Relaxed surfaces of Ta3OsIr4Y3PtSb6 (Pmm2)

Miller indices refer to the conventional cell with roughly a = 4.5 Å, b = 4.5 Å, c = 19.2 Å. A slab's termination, or an adsorbate's site, needn't be the most stable one. Unless it was free, the lattice is the bulk crystal's, which may come from another functional.

A (001) slab (8 Ir, 2 Os, 2 Pt, 12 Sb, 6 Ta and 6 Y atoms), relaxed in r2SCAN with the first 22 atoms held:
36
Lattice="6.366 0 0 0.0004 6.366 0 0 0 34.3838" pbc="T T F"
Ta 0 0 12.502
Sb 3.183 0 12.525
Sb 0 3.183 12.525
Ta 3.183 3.183 12.502
Os 1.592 1.591 14.02
Os 4.775 4.774 14.02
Sb 0 0 15.513
Ta 3.183 0 15.543
Ta 0 3.183 15.543
Sb 3.183 3.183 15.513
Ir 4.775 1.591 16.93
Ir 1.592 4.774 16.93
Y 0 0 18.697
Sb 3.183 0 18.703
Sb 0 3.183 18.703
Y 3.183 3.183 18.697
Ir 1.592 1.591 20.464
Ir 4.775 4.774 20.464
Sb 0 0 21.875
Ta 3.183 0 21.867
Ta 0 3.183 21.867
Sb 3.183 3.183 21.875
Pt 4.775 4.774 8.111
Y 3.083 0.1 9.303
Y 0.1 3.083 9.303
Sb 0.031 0.031 9.389
Sb 3.152 3.152 9.389
Ir 4.775 1.591 11.12
Ir 1.592 4.774 11.12
Ir 4.775 1.591 23.267
Ir 1.592 4.774 23.267
Sb 6.336 3.213 24.983
Sb 3.213 6.336 24.983
Y 3.285 3.285 25.083
Y 6.264 6.264 25.083
Pt 1.592 1.591 26.265

A (001) slab (4 Ir, 1 Os, 1 Pt, 6 Sb, 3 Ta and 3 Y atoms), relaxed in r2SCAN with the first 9 atoms held:
18
Lattice="4.5013 0 0 0 4.5016 0 0 0 32.7283" pbc="T T F"
Os 0 2.251 12.365
Sb 0 0 13.857
Ta 2.251 2.251 13.888
Ir 2.251 0 15.275
Y 0 0 17.042
Sb 2.251 2.251 17.048
Ir 0 2.251 18.808
Sb 0 0 20.22
Ta 2.251 2.251 20.212
Sb 0 0 7.701
Y 2.251 2.251 7.681
Ir 2.251 0 9.477
Ta 0 0 10.844
Sb 2.251 2.251 10.876
Ir 2.251 0 21.615
Y 0 0 23.386
Sb 2.251 2.251 23.405
Pt 0 2.251 24.78
